Relaxed structures from a DFT study of one added water molecule (whole or as two hydroxyls) in amorphous In-Ga-Zn oxide (In:Ga:Zn = 3:2:1)

They can include metastable forms and reference structures, such as a clean host or a free molecule. Learned potentials proposed many of the starting structures, and made any amorphous part.

A periodic cell (Ga24H2In36O103Zn12), relaxed in r2SCAN:
177
Lattice="13.0278 0 0 0 13.0278 0 0 0 13.0278" pbc="T T T"
O 7.676 6.012 0.046
O 8.903 0.915 0.231
Ga 2.64 5.636 0.205
In 6.279 11.042 0.213
In 3.661 0.915 0.291
O 8.494 10.23 0.256
O 6.962 3.049 0.529
O 9.817 8.055 0.668
In 12.565 5.052 0.806
O 4.35 6.1 0.77
O 3.87 3.083 0.883
Ga 10.356 9.838 0.927
Ga 2.827 10.696 1.145
O 10.944 11.561 1.067
O 5.753 12.924 1.069
In 10.376 2.299 1.248
In 7.698 8.296 1.229
O 1.152 9.974 1.344
O 1.613 4.758 1.382
Zn 7.521 4.636 1.562
In 7.396 1.251 1.705
O 0.303 12.822 1.701
O 3.513 8.692 1.858
O 11.608 3.739 1.996
Ga 2.561 3.277 2.166
O 6.516 10.17 2.178
O 3.17 0.705 2.315
O 12.306 6.551 2.287
H 11.959 0.569 2.352
O 1.073 2.264 2.374
O 9.063 5.519 2.39
In 12.664 10.961 2.386
O 8.788 2.61 2.618
Ga 4.841 6.088 2.563
In 10.341 7.207 2.558
O 3.875 11.109 2.611
O 11.211 9.43 2.651
O 11.278 1.104 2.845
Ga 4.941 9.425 2.839
O 5.865 7.639 2.888
Ga 1.455 0.502 2.983
O 6.092 4.816 2.965
O 8.584 8.33 3.134
O 8.377 12.808 3.144
In 4.891 12.898 3.16
O 6.165 1.545 3.471
Zn 2.685 7.88 3.458
In 12.609 2.924 3.653
O 3.434 6.125 3.717
O 3.413 3.215 3.82
Zn 7.542 11.135 3.809
Ga 10.064 0.018 3.852
In 9.172 4.18 3.938
O 1.172 11.629 3.898
O 11.375 11.766 4.171
In 12.821 6.41 4.314
In 5.493 3.336 4.364
O 0.71 4.546 4.444
In 7.248 7.404 4.426
O 1.077 8.051 4.436
O 3.99 9.229 4.456
Zn 2.929 11.061 4.454
O 0.595 1.103 4.661
O 11.075 3.975 4.68
O 10.994 7.538 4.709
O 5.866 11.696 4.715
Zn 7.775 1.326 4.825
In 10.732 9.697 4.765
O 3.585 12.936 4.995
In 2.646 4.678 5.125
O 8.918 10.668 5.128
O 7.525 3.555 5.185
O 8.623 6.049 5.228
O 9.662 1.069 5.299
In 12.92 12.186 5.537
O 6.827 8.883 5.936
In 2.183 1.216 6.051
O 12.491 10.181 6.098
Ga 5.185 12.897 6.143
O 6.426 1.193 6.229
O 4.471 3.973 6.2
In 1.228 9.031 6.2
O 6.191 6.27 6.329
In 4.86 9.688 6.255
Ga 11.555 4.302 6.404
Ga 7.581 4.998 6.404
O 12.438 5.958 6.528
O 2.758 10.366 6.545
O 2.459 6.164 6.612
In 10.133 6.931 6.57
Zn 10.57 1.355 6.98
O 12.119 2.693 7.03
Zn 4.374 5.929 7.104
O 10.205 9.023 7.062
In 8.371 10.204 7.079
O 1.909 2.984 7.159
O 9.993 4.893 7.169
O 1.066 12.756 7.169
O 3.831 0.802 7.377
O 5.111 11.439 7.38
Ga 6.677 7.759 7.519
Zn 7.21 2.05 7.731
Ga 0.968 6.27 7.691
O 4.761 7.973 7.727
O 8.383 7.056 7.862
O 0.48 8.11 7.893
In 3.949 2.89 8.004
O 7.449 4.144 7.998
Zn 11.82 9.579 7.954
In 3.07 11.888 8.068
O 11.16 12.916 8.139
O 9.071 1.869 8.194
Ga 0.357 3.093 8.326
O 7.907 11.836 8.292
O 7.083 9.28 8.578
In 9.405 3.883 8.947
O 0.674 4.888 8.914
O 4.378 4.941 8.904
O 5.745 2.355 9.08
In 12.999 12.747 9.141
In 6.132 11.058 9.325
In 9.289 12.975 9.325
O 2.473 7.136 9.353
Ga 3.965 8.301 9.373
O 12.507 10.598 9.36
O 3.924 10.09 9.53
O 11.36 3.717 9.584
H 2.722 1.34 9.721
Ga 8.596 7.215 9.691
O 1.989 12.381 9.729
O 0.286 1.877 9.768
O 3.016 2.267 9.814
In 6.337 4.367 9.771
Zn 0.951 8.294 9.915
O 9.766 5.823 10.095
O 6.976 6.456 10.169
O 4.796 12.492 10.16
Ga 3.474 5.81 10.274
Ga 5.7 1.038 10.438
In 12.098 5.489 10.421
O 12.321 7.506 10.406
O 7.501 0.772 10.674
O 8.119 3.619 10.72
O 10.119 1.137 10.827
O 9.238 8.507 10.814
O 4.495 7.305 10.924
O 9.778 11.434 10.873
In 3.04 11.226 11.13
In 11.674 2.465 11.221
In 1.691 3.036 11.21
Ga 12.675 10.479 11.183
O 1.385 9.703 11.258
O 6.835 10.677 11.26
Ga 8.589 10.137 11.385
O 2.692 4.823 11.555
O 5.446 4.809 11.636
O 12.689 12.293 11.552
Ga 8.558 1.99 11.659
Zn 10.89 7.841 11.831
O 4.936 1.807 11.912
O 13.005 4.066 11.864
Ga 6.277 6.538 11.899
In 9.247 5.143 12.063
O 9.965 3.258 12.449
O 11.197 5.949 12.445
In 10.515 12.678 12.407
O 11.893 9.431 12.527
O 1.763 1.559 12.577
O 2.042 7.318 12.745
Ga 5.32 3.399 12.821
O 4.181 10.281 12.781
Ga 0.526 0.262 12.949
In 4.039 8.151 12.923
O 6.17 8.158 12.856
O 11.886 1.285 12.966
Zn 0.741 8.684 13.014
O 2.438 12.157 12.967

A periodic cell (Ga24H2In36O103Zn12), relaxed in HSE06:
177
Lattice="13.0278 0 0 0 13.0278 0 0 0 13.0278" pbc="T T T"
O 7.702 5.962 0.021
O 8.898 0.921 0.226
Ga 2.641 5.66 0.192
In 6.271 11.073 0.21
In 3.631 0.927 0.278
O 8.522 10.24 0.257
O 6.923 3.06 0.587
O 9.822 8.06 0.686
O 3.819 3.089 0.821
In 12.547 5.06 0.8
O 4.342 6.103 0.791
Ga 10.397 9.829 0.918
O 10.975 11.554 1.046
Ga 2.85 10.704 1.136
O 5.785 12.931 1.082
In 10.376 2.3 1.239
In 7.716 8.374 1.228
O 1.168 10.003 1.332
O 1.593 4.787 1.354
Zn 7.503 4.674 1.569
In 7.404 1.267 1.71
O 0.321 12.833 1.7
O 3.525 8.715 1.866
O 11.626 3.722 1.97
Ga 2.55 3.316 2.132
O 6.519 10.17 2.148
O 3.177 0.71 2.302
O 12.271 6.536 2.301
H 11.972 0.581 2.352
O 1.087 2.285 2.38
O 9.067 5.496 2.424
In 12.68 10.975 2.379
O 8.815 2.588 2.621
Ga 4.83 6.121 2.583
In 10.316 7.189 2.562
O 3.893 11.131 2.595
O 11.234 9.452 2.655
O 11.296 1.115 2.838
Ga 4.947 9.452 2.848
O 5.838 7.669 2.94
Ga 1.466 0.526 2.979
O 6.087 4.861 2.987
O 8.573 8.314 3.124
In 4.897 12.923 3.144
O 8.396 12.827 3.161
O 6.162 1.567 3.471
Zn 2.687 7.924 3.476
In 12.618 2.949 3.636
O 3.42 6.166 3.726
O 3.438 3.294 3.754
Zn 7.559 11.164 3.826
Ga 10.084 0.055 3.857
In 9.163 4.15 3.948
O 1.173 11.617 3.893
O 11.371 11.782 4.18
In 5.492 3.355 4.342
In 12.815 6.432 4.309
O 0.709 4.565 4.428
In 7.245 7.42 4.427
Zn 2.948 11.089 4.445
O 1.081 8.05 4.472
O 3.988 9.289 4.468
O 0.624 1.101 4.654
O 11.065 3.946 4.676
O 10.973 7.548 4.707
O 5.881 11.752 4.668
Zn 7.764 1.291 4.828
In 10.734 9.703 4.753
O 3.586 12.95 4.993
In 2.65 4.699 5.086
O 8.909 10.614 5.14
O 7.51 3.563 5.18
O 8.587 6.061 5.244
O 9.664 1.074 5.31
In 12.933 12.176 5.512
O 6.791 8.865 5.941
In 2.173 1.185 6.076
O 12.472 10.185 6.094
Ga 5.191 12.88 6.127
O 4.444 3.935 6.182
In 1.203 9.053 6.216
O 6.447 1.153 6.253
In 4.815 9.635 6.305
Ga 11.55 4.311 6.388
Ga 7.546 4.994 6.401
O 6.163 6.253 6.365
O 12.436 5.959 6.484
O 2.454 6.117 6.621
In 10.098 6.937 6.557
O 2.743 10.35 6.585
Zn 10.57 1.363 6.995
O 12.109 2.715 7.04
Zn 4.356 5.899 7.126
O 10.193 9.007 7.08
In 8.366 10.175 7.089
O 1.907 2.937 7.183
O 10.01 4.917 7.172
O 1.045 12.737 7.156
O 3.829 0.783 7.378
O 5.115 11.415 7.355
Ga 6.665 7.745 7.523
Zn 7.211 2.042 7.744
Ga 0.938 6.25 7.651
O 4.753 7.964 7.751
O 8.373 7.068 7.873
O 0.488 8.089 7.885
In 3.942 2.874 8.003
O 7.457 4.143 7.999
Zn 11.805 9.581 7.956
In 3.099 11.882 8.077
O 9.072 1.868 8.209
O 11.164 12.928 8.16
Ga 0.359 3.083 8.323
O 7.936 11.799 8.312
O 7.06 9.278 8.569
In 9.405 3.886 8.932
O 0.632 4.888 8.884
O 4.385 4.921 8.917
O 5.734 2.357 9.083
In 13.006 12.739 9.131
In 6.148 11.054 9.327
In 9.306 12.963 9.322
O 2.504 7.14 9.38
Ga 3.983 8.298 9.407
O 12.484 10.607 9.36
O 3.945 10.085 9.55
O 11.332 3.715 9.61
H 2.715 1.359 9.736
Ga 8.589 7.207 9.698
O 1.991 12.353 9.712
O 0.278 1.876 9.767
O 3.003 2.282 9.824
In 6.345 4.356 9.771
Zn 0.958 8.257 9.917
O 9.76 5.821 10.092
O 4.813 12.487 10.127
O 6.98 6.436 10.178
Ga 3.5 5.808 10.286
Ga 5.704 1.03 10.433
In 12.092 5.473 10.418
O 12.33 7.476 10.413
O 7.503 0.769 10.659
O 8.124 3.602 10.707
O 10.126 1.119 10.826
O 9.227 8.506 10.815
O 4.519 7.296 10.946
O 9.773 11.438 10.884
In 3.034 11.211 11.123
In 11.672 2.453 11.215
In 1.685 3.046 11.223
O 1.375 9.707 11.238
Ga 12.67 10.48 11.174
O 6.839 10.68 11.275
Ga 8.593 10.138 11.392
O 2.675 4.838 11.55
Ga 8.576 1.971 11.634
O 5.447 4.788 11.635
O 12.692 12.287 11.555
Zn 10.889 7.829 11.822
O 4.95 1.773 11.924
O 12.997 4.057 11.854
Ga 6.297 6.508 11.91
In 9.255 5.113 12.035
O 9.963 3.241 12.441
O 11.19 5.934 12.44
In 10.503 12.674 12.411
O 11.896 9.422 12.514
O 1.742 1.545 12.554
O 2.079 7.35 12.75
Ga 5.316 3.379 12.818
O 4.195 10.271 12.773
Ga 0.5 0.266 12.944
In 4.075 8.149 12.948
O 6.196 8.113 12.885
O 2.477 12.156 12.947
O 11.87 1.278 12.958
Zn 0.77 8.714 13

A periodic cell (Ga24H2In36O103Zn12), relaxed in r2SCAN:
177
Lattice="13.0278 0 0 0 13.0278 0 0 0 13.0278" pbc="T T T"
Zn 0.752 8.646 0.011
Ga 2.701 5.647 0.142
O 7.669 5.839 0.088
In 3.689 0.834 0.34
O 7.067 2.811 0.306
O 8.489 10.224 0.295
In 6.285 10.995 0.315
O 9.018 0.873 0.393
O 4.426 6.099 0.713
O 9.795 8.03 0.707
O 3.929 3.016 0.838
In 12.626 5.084 0.799
Ga 10.4 9.797 0.949
O 11.024 11.506 1.089
O 5.777 12.91 1.122
Ga 2.825 10.649 1.183
In 7.716 8.275 1.333
In 10.491 2.253 1.354
O 1.688 4.823 1.367
O 1.159 9.922 1.37
Zn 7.637 4.467 1.567
O 0.565 12.669 1.739
In 7.46 1.201 1.801
O 3.564 8.663 1.888
O 11.572 3.864 1.99
Ga 2.613 3.339 2.111
O 1.048 2.413 2.299
O 12.333 6.577 2.302
O 6.527 10.162 2.254
O 3.213 0.759 2.361
O 8.696 2.861 2.467
O 8.927 5.71 2.539
Ga 4.928 6.057 2.514
In 12.698 10.942 2.481
In 10.371 7.239 2.615
O 3.853 11.105 2.649
O 11.231 9.406 2.682
O 6.068 4.661 2.786
Ga 1.454 0.732 2.875
O 5.968 7.594 2.882
Ga 4.964 9.402 2.892
O 11.284 1.331 3.047
O 8.643 8.481 3.243
In 4.902 12.88 3.206
O 8.442 12.869 3.249
O 6.191 1.522 3.511
Zn 2.704 7.837 3.475
In 12.531 2.958 3.633
O 3.53 6.101 3.68
O 3.424 3.219 3.767
Ga 10.167 0.171 3.901
Zn 7.61 11.18 3.934
In 9.157 4.256 3.978
O 11.358 11.792 4.177
In 5.502 3.338 4.322
In 12.769 6.352 4.348
O 1.023 10.912 4.277
O 0.699 4.494 4.462
In 7.327 7.449 4.475
O 1.15 7.855 4.529
O 4.027 9.19 4.487
Zn 2.92 11.042 4.464
O 0.733 0.913 4.592
O 11.079 4.167 4.684
O 5.902 11.718 4.732
O 10.983 7.563 4.78
In 10.666 9.711 4.764
Zn 7.759 1.292 4.919
O 3.592 12.868 5.037
In 2.654 4.69 5.056
O 7.506 3.572 5.182
O 8.623 6.053 5.325
O 8.922 10.688 5.291
O 9.627 1.11 5.399
In 12.875 12.132 5.579
O 6.826 8.887 6.013
In 1.088 9.219 6.023
In 2.2 1.144 6.075
O 4.477 3.97 6.134
O 12.261 10.189 6.235
Ga 5.195 12.851 6.185
O 6.427 1.147 6.299
O 6.176 6.265 6.317
In 4.811 9.619 6.326
Ga 11.554 4.318 6.437
Ga 7.541 4.981 6.448
O 2.484 6.047 6.634
O 12.428 5.968 6.56
O 2.769 10.31 6.634
In 10.124 6.907 6.651
Zn 10.563 1.413 7.025
O 12.12 2.69 7.011
O 1.882 2.933 7.124
Zn 4.377 5.95 7.072
O 10.005 4.863 7.245
In 8.38 10.166 7.221
O 1.052 12.728 7.178
O 10.121 8.91 7.293
O 3.848 0.781 7.428
O 5.14 11.393 7.414
Ga 6.669 7.739 7.558
Ga 0.982 6.313 7.656
Zn 7.193 1.955 7.829
O 4.769 7.932 7.771
O 0.545 8.166 7.816
In 3.892 3.001 7.921
O 8.305 6.951 7.929
O 7.444 4.066 8.014
Zn 11.814 9.432 8.056
In 3.072 11.859 8.091
O 11.236 12.957 8.135
O 9.055 1.791 8.299
Ga 0.367 3.07 8.316
O 7.946 11.826 8.454
O 7.068 9.247 8.687
O 0.666 4.88 8.875
O 4.426 4.971 8.875
In 9.388 3.842 8.999
O 5.685 2.322 9.071
In 0.012 12.703 9.155
In 9.493 12.902 9.319
O 2.477 7.11 9.364
Ga 3.997 8.228 9.43
O 12.399 10.589 9.418
In 6.092 11.053 9.367
O 11.345 3.673 9.621
Ga 8.557 7.193 9.74
O 4.058 10.002 9.655
O 1.918 12.145 9.73
O 0.286 1.852 9.765
O 3.112 2.361 9.789
In 6.343 4.318 9.784
Zn 0.945 8.293 9.854
Ga 4.539 1.249 10.093
O 9.766 5.816 10.125
O 4.608 12.467 10.08
Ga 3.46 5.75 10.252
O 6.989 6.377 10.269
O 12.292 7.49 10.29
In 12.143 5.455 10.403
O 8.123 3.536 10.742
O 9.201 8.512 10.846
O 9.98 1.135 10.932
O 9.804 11.439 10.939
O 4.505 7.212 10.967
O 7.245 0.725 11.218
In 1.7 2.943 11.167
Ga 12.673 10.449 11.212
In 3.022 11.121 11.155
In 11.646 2.431 11.256
O 1.367 9.639 11.264
O 6.929 11.014 11.32
Ga 8.594 10.148 11.436
H 7.33 12.78 11.371
O 2.659 4.787 11.532
H 6.332 0.991 11.595
O 5.431 4.695 11.639
O 12.706 12.257 11.606
Zn 10.904 7.834 11.765
O 4.983 1.617 11.873
Ga 8.54 2.106 11.949
O 13.023 4.014 11.862
Ga 6.265 6.428 11.987
In 9.307 5.165 12.086
O 11.265 5.976 12.422
O 11.894 9.369 12.538
In 10.559 12.668 12.485
O 1.814 1.492 12.578
O 9.995 3.275 12.554
O 2.094 7.33 12.744
Ga 5.37 3.271 12.773
O 4.241 10.252 12.823
In 4.099 8.142 12.938
O 6.254 8.123 12.865
Ga 0.564 0.204 12.991
O 11.949 1.261 12.996
O 2.5 12.093 12.968

A periodic cell (Ga24H2In36O103Zn12), relaxed in HSE06:
177
Lattice="13.0278 0 0 0 13.0278 0 0 0 13.0278" pbc="T T T"
Ga 2.694 5.659 0.122
O 7.697 5.74 0.057
In 3.65 0.854 0.339
O 7.053 2.777 0.308
O 8.538 10.261 0.279
In 6.234 11.045 0.272
O 9.02 0.878 0.419
O 4.406 6.089 0.729
O 9.777 8.046 0.725
O 3.902 3.023 0.81
In 12.604 5.111 0.781
Ga 10.429 9.797 0.925
O 11.069 11.5 1.062
O 5.796 12.925 1.137
Ga 2.844 10.653 1.156
O 1.658 4.84 1.332
In 7.713 8.409 1.336
O 1.171 9.948 1.343
In 10.479 2.264 1.352
Zn 7.635 4.477 1.58
O 0.584 12.683 1.73
In 7.466 1.209 1.822
O 11.567 3.874 1.948
O 3.553 8.662 1.874
Ga 2.597 3.372 2.082
O 6.463 10.097 2.094
O 1.053 2.43 2.315
O 12.284 6.569 2.317
O 3.22 0.763 2.359
O 8.695 2.877 2.478
Ga 4.926 6.071 2.524
In 12.718 10.955 2.459
O 8.899 5.733 2.59
In 10.336 7.249 2.612
O 3.863 11.114 2.624
O 11.255 9.429 2.676
O 6.05 4.665 2.782
Ga 1.462 0.75 2.874
O 5.952 7.598 2.927
Ga 4.957 9.395 2.866
O 11.307 1.379 3.045
O 8.645 8.519 3.244
In 4.908 12.883 3.189
O 8.487 12.916 3.291
O 6.186 1.53 3.523
Zn 2.703 7.848 3.476
In 12.525 3.023 3.594
O 3.418 3.267 3.723
O 3.521 6.115 3.681
Ga 10.212 0.237 3.928
In 9.142 4.274 3.992
Zn 7.711 11.367 4.205
O 11.365 11.822 4.184
In 5.474 3.347 4.294
In 12.749 6.386 4.346
O 1.03 10.891 4.258
Zn 2.929 11.044 4.439
O 0.685 4.528 4.453
In 7.35 7.474 4.459
O 1.15 7.855 4.541
O 4.032 9.227 4.476
O 0.775 0.871 4.595
O 11.061 4.171 4.677
In 10.697 9.722 4.729
O 5.914 11.73 4.707
O 10.949 7.58 4.788
Zn 7.778 1.398 4.95
In 2.645 4.702 5.029
O 3.614 12.861 5.029
O 7.484 3.579 5.174
O 8.585 6.062 5.348
O 9.653 1.161 5.415
O 8.994 10.648 5.42
In 12.904 12.102 5.557
O 6.819 8.867 6.011
In 1.097 9.213 6.028
In 2.203 1.107 6.087
O 4.445 3.923 6.114
O 12.264 10.164 6.216
Ga 5.202 12.843 6.18
O 6.478 1.084 6.332
O 6.137 6.238 6.349
In 4.806 9.598 6.323
Ga 11.546 4.33 6.424
Ga 7.501 4.979 6.454
O 12.414 5.978 6.533
O 2.465 6.009 6.634
O 2.77 10.297 6.638
In 10.098 6.904 6.657
O 12.113 2.717 7.02
Zn 10.574 1.421 7.059
O 1.883 2.884 7.133
Zn 4.348 5.932 7.092
O 10.01 4.873 7.25
O 1.042 12.702 7.167
In 8.441 10.092 7.327
O 3.85 0.758 7.418
O 10.144 8.839 7.427
O 5.146 11.372 7.395
Ga 6.644 7.721 7.541
Ga 0.956 6.299 7.629
O 4.754 7.937 7.767
O 0.568 8.153 7.809
Zn 7.186 1.934 7.864
In 3.881 2.986 7.921
O 8.275 6.949 7.93
O 7.443 4.054 8.015
Zn 11.861 9.403 8.066
In 3.091 11.838 8.084
O 11.243 12.978 8.177
O 9.052 1.78 8.322
Ga 0.377 3.057 8.303
O 7.983 11.771 8.506
O 7.039 9.224 8.691
O 0.628 4.873 8.842
O 4.424 4.947 8.881
In 9.379 3.84 8.988
O 5.666 2.321 9.075
In 0.026 12.698 9.149
In 9.508 12.898 9.335
O 2.502 7.104 9.37
Ga 4.011 8.226 9.438
O 12.397 10.606 9.415
In 6.092 11.041 9.359
O 11.306 3.672 9.653
Ga 8.542 7.19 9.736
O 4.061 10 9.653
O 1.931 12.135 9.705
O 0.277 1.86 9.761
O 3.103 2.349 9.79
In 6.344 4.307 9.784
Zn 0.969 8.254 9.871
Ga 4.531 1.24 10.097
O 9.76 5.823 10.112
O 4.619 12.461 10.056
Ga 3.484 5.749 10.26
O 6.996 6.346 10.279
O 12.311 7.458 10.28
In 12.142 5.436 10.393
O 8.12 3.515 10.727
O 9.186 8.518 10.832
O 9.814 11.446 10.948
O 9.963 1.126 10.952
O 4.521 7.208 10.963
In 3.014 11.115 11.139
O 7.231 0.713 11.247
In 1.691 2.944 11.161
O 1.358 9.65 11.245
Ga 12.669 10.463 11.204
In 11.63 2.425 11.257
O 6.929 11.012 11.318
Ga 8.605 10.158 11.436
H 7.315 12.768 11.362
O 2.648 4.788 11.519
H 6.324 0.971 11.617
O 5.427 4.675 11.637
O 12.713 12.264 11.605
Zn 10.905 7.832 11.722
O 13.013 4.009 11.845
O 4.961 1.594 11.88
Ga 8.528 2.102 11.96
In 9.322 5.139 12.046
Ga 6.303 6.381 12.004
O 11.259 5.977 12.404
O 11.892 9.36 12.511
In 10.539 12.671 12.497
O 1.785 1.496 12.571
O 9.983 3.264 12.553
O 2.119 7.347 12.723
Ga 5.367 3.249 12.769
O 4.23 10.225 12.787
O 6.279 8.048 12.883
In 4.138 8.123 12.942
O 2.544 12.099 12.947
Ga 0.531 0.221 12.99
O 11.925 1.261 12.992
Zn 0.78 8.67 13.015
